Relaxed structures: P4/nmm LiOH(001) on F-43m GaAs(100)

5 cells of LiOH(001) on 4 of GaAs(100), with [2-10] along [01-1]; the film is strained by +2.0% and +2.0% in the plane and −1.7% along its normal. The learned potential PET-MAD placed the film on the substrate, for up to three pairs of terminations. DFT then relaxed up to 6 Å on each side of the interface, with the rest of the substrate held and the rest of the film rigid, and the same atoms of each slab alone.

The interface (32 As, 32 Ga, 50 H, 50 Li and 50 O atoms), relaxed in r2SCAN+rVV10:
214
Lattice="0 7.9899 0 -7.9899 0 0 0 0 56" pbc="T T F"
Ga 0.001 -0.001 7.233
Ga -3.994 3.994 7.233
As -3.998 1.708 7.327
As -0.006 2.286 7.328
As -0.003 5.703 7.327
As -4.001 6.281 7.328
Ga -5.996 1.995 8.835
Ga -2.002 1.996 8.834
Ga -5.997 5.991 8.834
Ga -2.001 5.99 8.835
As -5.991 3.991 10.281
As -2 3.992 10.283
As -5.995 7.987 10.283
As -1.996 7.986 10.281
Ga -3.995 0 11.69
Ga 0 0 11.69
Ga -3.995 3.995 11.69
Ga 0 3.995 11.69
As -3.995 1.998 13.102
As 0 1.998 13.102
As -3.995 5.992 13.102
As 0 5.992 13.102
Ga -5.992 1.998 14.515
Ga -1.998 1.998 14.515
Ga -5.992 5.992 14.515
Ga -1.998 5.992 14.515
As -5.992 0 15.927
As -1.998 0 15.927
As -5.992 3.995 15.927
As -1.998 3.995 15.927
Ga -3.995 0 17.34
Ga 0 0 17.34
Ga -3.995 3.995 17.34
Ga 0 3.995 17.34
As -3.995 1.998 18.752
As 0 1.998 18.752
As -3.995 5.992 18.752
As 0 5.992 18.752
Ga -5.992 1.998 20.165
Ga -1.998 1.998 20.165
Ga -5.992 5.992 20.165
Ga -1.998 5.992 20.165
As -5.992 0 21.577
As -1.998 0 21.577
As -5.992 3.995 21.577
As -1.998 3.995 21.577
Ga -3.995 0.002 22.976
Ga -0.001 0.008 22.997
Ga -7.986 3.998 22.999
Ga -3.998 3.998 22.999
As -7.986 2.002 24.417
As -3.998 1.983 24.392
As -7.982 6.002 24.412
As -4.001 6.012 24.395
Ga -2.02 1.918 25.826
Ga -5.969 1.954 25.842
Ga -2.013 6.028 25.82
Ga -5.976 6.097 25.849
As -5.695 4.028 27.278
As -2.311 3.977 27.288
As -1.72 7.967 27.332
As -6.245 0.045 27.407
Ga -0.007 3.985 27.43
Ga -3.971 7.896 28.063
H -7.003 6.071 29.324
H -0.599 1.128 29.354
H -5.36 2.909 29.409
H -2.36 4.478 29.693
H -3.249 6.699 29.993
O -3.843 7.469 29.989
O -0.591 1.253 30.312
O -7.046 5.944 30.278
O -5.358 2.742 30.361
O -2.279 4.492 30.658
Li -2.145 0.39 31.014
Li -6.978 1.977 31.05
Li -6.231 4.354 31.006
Li -5.423 6.699 31.014
Li -7.77 7.602 30.983
Li -4.609 1.155 31.053
Li -1.413 2.795 31.129
Li -3.864 3.556 31.228
Li -0.591 5.235 31.16
O -6.148 0.329 31.846
O -3.024 1.866 31.905
O -7.797 3.581 31.969
O -4.715 5.19 32.034
Li -2.869 5.656 32.045
O -1.379 6.868 31.997
H -6.153 0.298 32.806
H -3.001 1.762 32.86
H -7.555 3.572 32.898
H -5.08 5.232 32.924
H -1.216 7.209 32.883
H -0.487 1.291 33.304
H -5.282 2.769 33.298
H -7.043 6.014 33.304
H -3.797 7.64 33.302
H -1.844 4.122 33.372
O -0.535 1.174 34.258
O -5.329 2.772 34.258
O -2.133 4.37 34.258
O -6.927 5.968 34.258
O -3.731 7.566 34.258
Li -2.134 0.374 35.072
Li -4.531 1.174 35.071
Li -6.928 1.972 35.072
Li -1.335 2.772 35.071
Li -3.732 3.57 35.072
Li -6.129 4.37 35.071
Li -0.536 5.168 35.072
Li -2.933 5.968 35.071
Li -5.33 6.766 35.072
Li -7.727 7.566 35.071
O -6.129 0.375 35.884
O -2.933 1.973 35.884
O -7.727 3.571 35.884
O -4.531 5.169 35.884
O -1.335 6.767 35.884
H -6.128 0.375 36.848
H -2.932 1.973 36.848
H -7.726 3.571 36.848
H -4.53 5.169 36.848
H -1.334 6.767 36.848
H -0.534 1.175 37.311
H -5.328 2.773 37.311
H -2.132 4.371 37.311
H -6.926 5.969 37.311
H -3.73 7.567 37.311
O -0.535 1.174 38.275
O -5.329 2.772 38.275
O -2.133 4.37 38.275
O -6.927 5.968 38.275
O -3.731 7.566 38.275
Li -2.134 0.374 39.089
Li -4.531 1.174 39.087
Li -6.928 1.972 39.089
Li -1.335 2.772 39.087
Li -3.732 3.57 39.089
Li -6.129 4.37 39.087
Li -0.536 5.168 39.089
Li -2.933 5.968 39.087
Li -5.33 6.766 39.089
Li -7.727 7.566 39.087
O -6.129 0.375 39.901
O -2.933 1.973 39.901
O -7.727 3.571 39.901
O -4.531 5.169 39.901
O -1.335 6.767 39.901
H -6.128 0.375 40.864
H -2.932 1.973 40.864
H -7.726 3.571 40.864
H -4.53 5.169 40.864
H -1.334 6.767 40.864
H -0.534 1.175 41.327
H -5.328 2.773 41.327
H -2.132 4.371 41.327
H -6.926 5.969 41.327
H -3.73 7.567 41.327
O -0.535 1.174 42.291
O -5.329 2.772 42.291
O -2.133 4.37 42.291
O -6.927 5.968 42.291
O -3.731 7.566 42.291
Li -2.134 0.374 43.105
Li -4.531 1.174 43.104
Li -6.928 1.972 43.105
Li -1.335 2.772 43.104
Li -3.732 3.57 43.105
Li -6.129 4.37 43.104
Li -0.536 5.168 43.105
Li -2.933 5.968 43.104
Li -5.33 6.766 43.105
Li -7.727 7.566 43.104
O -6.129 0.375 43.917
O -2.933 1.973 43.917
O -7.727 3.571 43.917
O -4.531 5.169 43.917
O -1.335 6.767 43.917
H -6.131 0.373 44.877
H -2.935 1.971 44.877
H -7.729 3.569 44.877
H -4.533 5.167 44.877
H -1.337 6.765 44.877
H -0.562 1.16 45.304
H -5.356 2.758 45.304
H -2.16 4.356 45.304
H -6.954 5.954 45.304
H -3.758 7.552 45.304
O -0.554 1.166 46.264
O -5.348 2.764 46.264
O -2.152 4.362 46.264
O -6.946 5.96 46.264
O -3.75 7.558 46.264
Li -2.155 0.366 47.078
Li -4.549 1.167 47.078
Li -6.949 1.964 47.078
Li -1.353 2.765 47.078
Li -3.753 3.562 47.078
Li -6.147 4.363 47.078
Li -0.557 5.16 47.078
Li -2.951 5.961 47.078
Li -5.351 6.758 47.078
Li -7.745 7.559 47.078
O -6.149 0.366 47.891
O -2.953 1.964 47.891
O -7.747 3.562 47.891
O -4.551 5.16 47.891
O -1.355 6.758 47.891
H -6.148 0.363 48.849
H -2.952 1.961 48.849
H -7.746 3.559 48.849
H -4.55 5.157 48.849
H -1.354 6.755 48.849

The strained slab of P4/nmm LiOH(001) alone (50 H, 50 Li and 50 O atoms), relaxed in r2SCAN+rVV10:
150
Lattice="0 7.9899 0 -7.9899 0 0 0 0 33.6" pbc="T T F"
H -0.538 1.191 7.033
H -5.323 2.784 7.032
H -2.128 4.385 7.033
H -6.924 5.984 7.034
H -3.729 7.585 7.034
O -0.533 1.195 7.991
O -5.325 2.792 7.989
O -2.128 4.39 7.991
O -6.924 5.988 7.991
O -3.728 7.587 7.991
Li -2.132 0.396 8.806
Li -4.528 1.195 8.805
Li -6.925 1.994 8.801
Li -1.331 2.793 8.805
Li -3.728 3.592 8.802
Li -6.124 4.39 8.8
Li -0.532 5.189 8.805
Li -2.928 5.988 8.799
Li -5.326 6.788 8.805
Li -7.724 7.586 8.801
O -6.124 0.397 9.614
O -2.927 1.995 9.616
O -7.719 3.592 9.615
O -4.523 5.19 9.614
O -1.329 6.787 9.615
H -6.139 0.39 10.574
H -2.942 1.989 10.576
H -7.729 3.583 10.575
H -4.535 5.181 10.574
H -1.341 6.782 10.575
H -0.54 1.194 11.017
H -5.335 2.79 11.018
H -2.138 4.39 11.017
H -6.932 5.986 11.017
H -3.735 7.582 11.018
O -0.531 1.197 11.977
O -5.325 2.795 11.977
O -2.129 4.393 11.977
O -6.923 5.991 11.977
O -3.727 7.589 11.977
Li -2.13 0.397 12.791
Li -4.527 1.197 12.79
Li -6.924 1.995 12.791
Li -1.331 2.795 12.79
Li -3.728 3.593 12.791
Li -6.125 4.393 12.79
Li -0.532 5.191 12.791
Li -2.929 5.991 12.79
Li -5.326 6.788 12.791
Li -7.723 7.589 12.79
O -6.125 0.398 13.603
O -2.929 1.996 13.603
O -7.723 3.594 13.603
O -4.527 5.192 13.603
O -1.331 6.79 13.603
H -6.125 0.398 14.567
H -2.929 1.996 14.567
H -7.722 3.594 14.567
H -4.527 5.192 14.567
H -1.331 6.79 14.567
H -0.53 1.198 15.03
H -5.324 2.796 15.03
H -2.128 4.394 15.03
H -6.922 5.992 15.03
H -3.726 7.59 15.03
O -0.531 1.197 15.994
O -5.325 2.795 15.994
O -2.129 4.393 15.994
O -6.923 5.991 15.994
O -3.727 7.589 15.994
Li -2.13 0.397 16.808
Li -4.527 1.197 16.806
Li -6.924 1.995 16.808
Li -1.331 2.795 16.806
Li -3.728 3.593 16.808
Li -6.125 4.393 16.806
Li -0.532 5.191 16.808
Li -2.929 5.991 16.806
Li -5.326 6.788 16.808
Li -7.723 7.589 16.806
O -6.125 0.398 17.62
O -2.929 1.996 17.62
O -7.723 3.594 17.62
O -4.527 5.192 17.62
O -1.331 6.79 17.62
H -6.125 0.398 18.584
H -2.929 1.996 18.584
H -7.722 3.594 18.584
H -4.527 5.192 18.584
H -1.331 6.79 18.584
H -0.53 1.198 19.046
H -5.324 2.796 19.046
H -2.128 4.394 19.046
H -6.922 5.992 19.046
H -3.726 7.59 19.046
O -0.531 1.197 20.01
O -5.325 2.795 20.01
O -2.129 4.393 20.01
O -6.923 5.991 20.01
O -3.727 7.589 20.01
Li -2.13 0.397 20.824
Li -4.527 1.197 20.823
Li -6.924 1.995 20.824
Li -1.331 2.795 20.823
Li -3.728 3.593 20.824
Li -6.125 4.393 20.823
Li -0.532 5.191 20.824
Li -2.929 5.991 20.823
Li -5.326 6.788 20.824
Li -7.723 7.589 20.823
O -6.125 0.398 21.636
O -2.929 1.996 21.636
O -7.723 3.594 21.636
O -4.527 5.192 21.636
O -1.331 6.79 21.636
H -6.127 0.396 22.596
H -2.931 1.994 22.596
H -7.725 3.592 22.596
H -4.529 5.19 22.596
H -1.333 6.788 22.596
H -0.558 1.183 23.023
H -5.352 2.781 23.023
H -2.156 4.379 23.023
H -6.95 5.977 23.023
H -3.754 7.575 23.023
O -0.55 1.189 23.983
O -5.344 2.787 23.983
O -2.148 4.385 23.983
O -6.942 5.983 23.983
O -3.746 7.581 23.983
Li -2.152 0.389 24.797
Li -4.546 1.19 24.797
Li -6.946 1.987 24.797
Li -1.35 2.788 24.797
Li -3.75 3.585 24.797
Li -6.144 4.386 24.797
Li -0.554 5.183 24.797
Li -2.948 5.984 24.797
Li -5.348 6.781 24.797
Li -7.742 7.582 24.797
O -6.145 0.389 25.61
O -2.949 1.987 25.61
O -7.743 3.585 25.61
O -4.547 5.183 25.61
O -1.351 6.781 25.61
H -6.144 0.386 26.568
H -2.948 1.984 26.568
H -7.742 3.582 26.568
H -4.546 5.18 26.568
H -1.35 6.778 26.568

The interface (32 As, 32 Ga, 50 H, 50 Li and 50 O atoms), relaxed in r2SCAN+rVV10:
214
Lattice="0 7.9899 0 -7.9899 0 0 0 0 60.48" pbc="T T F"
As -3.993 1.977 7.898
As -7.988 5.972 7.898
Ga -5.493 1.994 9.684
Ga -2.501 1.994 9.69
Ga -6.496 5.989 9.69
Ga -1.498 5.989 9.684
As -5.992 3.991 11.011
As -1.999 3.994 11.01
As -5.993 7.989 11.01
As -1.997 7.986 11.011
Ga 0 0.022 12.443
Ga -3.995 4.017 12.443
Ga -0.001 3.974 12.442
Ga -3.996 7.969 12.442
As -3.995 1.998 13.858
As 0 1.998 13.858
As -3.995 5.992 13.858
As 0 5.992 13.858
Ga -5.992 1.998 15.27
Ga -1.998 1.998 15.27
Ga -5.992 5.992 15.27
Ga -1.998 5.992 15.27
As -5.992 0 16.683
As -1.998 0 16.683
As -5.992 3.995 16.683
As -1.998 3.995 16.683
Ga -3.995 0 18.095
Ga 0 0 18.095
Ga -3.995 3.995 18.095
Ga 0 3.995 18.095
As -3.995 1.998 19.508
As 0 1.998 19.508
As -3.995 5.992 19.508
As 0 5.992 19.508
Ga -5.992 1.998 20.92
Ga -1.998 1.998 20.92
Ga -5.992 5.992 20.92
Ga -1.998 5.992 20.92
As -5.992 0 22.332
As -1.998 0 22.332
As -5.992 3.995 22.332
As -1.998 3.995 22.332
Ga -3.995 0 23.745
Ga 0 0 23.745
Ga -3.995 3.995 23.745
Ga 0 3.995 23.745
As -7.963 1.996 25.175
As -3.987 1.997 25.157
As -4.023 5.994 25.176
As -0.007 5.993 25.157
Ga -5.95 1.995 26.612
Ga -1.996 1.994 26.568
Ga -6.036 5.996 26.615
Ga -1.999 5.997 26.566
As -1.997 -0.001 27.994
As -1.995 3.996 27.979
As -5.993 0.002 28.079
As -5.992 3.994 28.069
Ga -0.042 0.522 29.379
Ga -0.042 3.487 29.366
Ga -3.95 4.504 29.362
Ga -3.954 7.468 29.377
As -0.488 2.013 31.116
As -3.529 5.977 31.119
H -3.624 3.123 33.011
H -0.35 4.725 33.012
H -1.993 7.917 32.993
H -6.719 1.515 33.072
H -5.266 6.331 33.08
O -6.769 1.512 34.031
O -3.602 3.129 33.97
O -0.383 4.715 33.97
O -5.209 6.329 34.039
O -1.994 7.918 33.953
Li -0.397 0.722 34.795
Li -2.79 1.529 34.769
Li -5.18 2.325 34.83
Li -7.578 3.118 34.803
Li -1.992 3.922 34.766
Li -4.397 4.724 34.806
Li -6.797 5.518 34.838
Li -1.197 6.316 34.767
Li -3.59 7.122 34.798
Li -5.989 7.917 34.867
O -4.361 0.733 35.637
O -1.202 2.327 35.599
O -5.988 3.92 35.642
O -2.782 5.518 35.6
O -7.617 7.114 35.637
H -4.329 0.738 36.598
H -1.22 2.326 36.56
H -5.989 3.913 36.603
H -2.764 5.514 36.561
H -7.657 7.106 36.598
H -6.788 1.504 37.106
H -3.592 3.106 37.106
H -0.393 4.696 37.106
H -5.189 6.297 37.106
H -1.994 7.897 37.105
O -6.785 1.506 38.067
O -3.589 3.104 38.067
O -0.394 4.702 38.067
O -5.187 6.3 38.067
O -1.991 7.898 38.067
Li -0.395 0.706 38.881
Li -2.792 1.506 38.88
Li -5.188 2.304 38.881
Li -7.586 3.104 38.88
Li -1.993 3.902 38.881
Li -4.39 4.702 38.88
Li -6.786 5.5 38.881
Li -1.194 6.3 38.88
Li -3.59 7.098 38.881
Li -5.988 7.898 38.88
O -4.389 0.707 39.693
O -1.193 2.305 39.693
O -5.987 3.903 39.693
O -2.791 5.501 39.693
O -7.585 7.099 39.693
H -4.389 0.707 40.657
H -1.193 2.305 40.657
H -5.987 3.903 40.657
H -2.791 5.501 40.657
H -7.585 7.099 40.657
H -6.785 1.507 41.119
H -3.589 3.105 41.119
H -0.393 4.703 41.119
H -5.187 6.301 41.119
H -1.991 7.899 41.119
O -6.785 1.506 42.083
O -3.589 3.104 42.083
O -0.394 4.702 42.083
O -5.187 6.3 42.083
O -1.991 7.898 42.083
Li -0.395 0.706 42.897
Li -2.792 1.506 42.896
Li -5.188 2.304 42.897
Li -7.586 3.104 42.896
Li -1.993 3.902 42.897
Li -4.39 4.702 42.896
Li -6.786 5.5 42.897
Li -1.194 6.3 42.896
Li -3.59 7.098 42.897
Li -5.988 7.898 42.896
O -4.389 0.707 43.709
O -1.193 2.305 43.709
O -5.987 3.903 43.709
O -2.791 5.501 43.709
O -7.585 7.099 43.709
H -4.389 0.707 44.673
H -1.193 2.305 44.673
H -5.987 3.903 44.673
H -2.791 5.501 44.673
H -7.585 7.099 44.673
H -6.785 1.507 45.136
H -3.589 3.105 45.136
H -0.393 4.703 45.136
H -5.187 6.301 45.136
H -1.991 7.899 45.136
O -6.785 1.506 46.1
O -3.589 3.104 46.1
O -0.394 4.702 46.1
O -5.187 6.3 46.1
O -1.991 7.898 46.1
Li -0.395 0.706 46.914
Li -2.792 1.506 46.913
Li -5.188 2.304 46.914
Li -7.586 3.104 46.913
Li -1.993 3.902 46.914
Li -4.39 4.702 46.913
Li -6.786 5.5 46.914
Li -1.194 6.3 46.913
Li -3.59 7.098 46.914
Li -5.988 7.898 46.913
O -4.389 0.707 47.726
O -1.193 2.305 47.726
O -5.987 3.903 47.726
O -2.791 5.501 47.726
O -7.585 7.099 47.726
H -4.391 0.705 48.685
H -1.196 2.303 48.685
H -5.989 3.901 48.685
H -2.794 5.499 48.685
H -7.587 7.097 48.685
H -6.813 1.493 49.113
H -3.617 3.091 49.113
H -0.421 4.688 49.113
H -5.215 6.286 49.113
H -2.019 7.884 49.113
O -6.805 1.498 50.073
O -3.609 3.096 50.073
O -0.413 4.694 50.073
O -5.207 6.292 50.073
O -2.011 7.89 50.073
Li -0.416 0.698 50.887
Li -2.81 1.499 50.887
Li -5.21 2.296 50.887
Li -7.604 3.097 50.887
Li -2.014 3.894 50.887
Li -4.408 4.695 50.887
Li -6.808 5.492 50.887
Li -1.212 6.293 50.887
Li -3.612 7.09 50.887
Li -6.006 7.891 50.887
O -4.41 0.698 51.7
O -1.214 2.296 51.7
O -6.008 3.894 51.7
O -2.812 5.492 51.7
O -7.606 7.09 51.7
H -4.409 0.695 52.657
H -1.213 2.293 52.657
H -6.007 3.891 52.657
H -2.811 5.489 52.657
H -7.605 7.087 52.657
